Relaxed structures: Tl2TiFCl4

One point defect at a time was put into Tl2TiFCl4: F vacancy; Cl vacancy. The perfect cell has 32 atoms. Its lattice was held, and the atoms relaxed.

Tl2TiFCl4 (P4/mmm), spin-polarized, relaxed in r2SCAN:
{"group": "P4/mmm", "cell": {"a": 7.487, "c": 3.943}, "sites": [["Cl", "4j", 0.2294, 0.2294, 0], ["F", "1b", 0, 0, 0.5], ["Ti", "1a", 0, 0, 0], ["Tl", "2e", 0, 0.5, 0.5]]}

A neutral F vacancy in Tl2TiFCl4 (P4/mmm), 32-atom cell, spin-polarized, relaxed in r2SCAN:
{"group": "I4/mmm", "cell": {"a": 10.589, "c": 15.771}, "sites": [["Cl", "16n", 0, 0.2264, 0.1179], ["Cl", "16n", 0, 0.2313, 0.3737], ["F", "2b", 0, 0, 0.5], ["F", "4e", 0, 0, 0.2508], ["Ti", "4e", 0, 0, 0.1111], ["Ti", "4e", 0, 0, 0.3713], ["Tl", "8f", 0.25, 0.25, 0.25], ["Tl", "8h", 0.2437, 0.2437, 0.5]]}

A neutral F vacancy in Tl2TiFCl4 (P4/mmm), 32-atom cell, spin-polarized, relaxed in PBEsol:
{"group": "I4/mmm", "cell": {"a": 10.352, "c": 15.676}, "sites": [["Cl", "16n", 0, 0.2301, 0.1187], ["Cl", "16n", 0, 0.2331, 0.3737], ["F", "2b", 0, 0, 0.5], ["F", "4e", 0, 0, 0.2503], ["Ti", "4e", 0, 0, 0.1184], ["Ti", "4e", 0, 0, 0.3728], ["Tl", "8f", 0.25, 0.25, 0.25], ["Tl", "8h", 0.2469, 0.2469, 0.5]]}

A neutral Cl vacancy in Tl2TiFCl4 (P4/mmm), 32-atom cell, spin-polarized, relaxed in r2SCAN:
{"group": "Imm2", "cell": {"a": 10.589, "b": 15.771, "c": 10.589}, "sites": [["Cl", "2a", 0, 0, 0.7518], ["Cl", "2b", 0, 0.5, 0.2336], ["Cl", "2b", 0, 0.5, 0.7677], ["Cl", "4c", 0.2265, 0, 0.0069], ["Cl", "4c", 0.231, 0.5, 0.9998], ["Cl", "4d", 0, 0.2454, 0.2346], ["Cl", "4d", 0, 0.2512, 0.7685], ["Cl", "8e", 0.2313, 0.2502, 0.002], ["F", "4d", 0, 0.1243, 0.9974], ["F", "4d", 0, 0.3749, 0.0018], ["Ti", "2a", 0, 0, 0.9764], ["Ti", "2b", 0, 0.5, 0.0012], ["Ti", "4d", 0, 0.2491, 0.0033], ["Tl", "8e", 0.2358, 0.3697, 0.7521], ["Tl", "8e", 0.245, 0.3752, 0.249]]}

A neutral Cl vacancy in Tl2TiFCl4 (P4/mmm), 32-atom cell, spin-polarized, relaxed in PBEsol:
{"group": "Imm2", "cell": {"a": 10.352, "b": 15.676, "c": 10.352}, "sites": [["Cl", "2a", 0, 0, 0.2358], ["Cl", "2a", 0, 0, 0.7652], ["Cl", "2b", 0, 0.5, 0.7485], ["Cl", "4c", 0.2283, 0.5, 0.0074], ["Cl", "4c", 0.2341, 0, 0.999], ["Cl", "4d", 0, 0.2503, 0.7674], ["Cl", "4d", 0, 0.2556, 0.2371], ["Cl", "8e", 0.234, 0.2502, 0.0023], ["F", "4d", 0, 0.1255, 0.0023], ["F", "4d", 0, 0.3769, 0.998], ["Ti", "2a", 0, 0, 0.001], ["Ti", "2b", 0, 0.5, 0.9733], ["Ti", "4d", 0, 0.251, 0.0038], ["Tl", "8e", 0.2358, 0.1303, 0.7527], ["Tl", "8e", 0.2436, 0.1253, 0.2486]]}
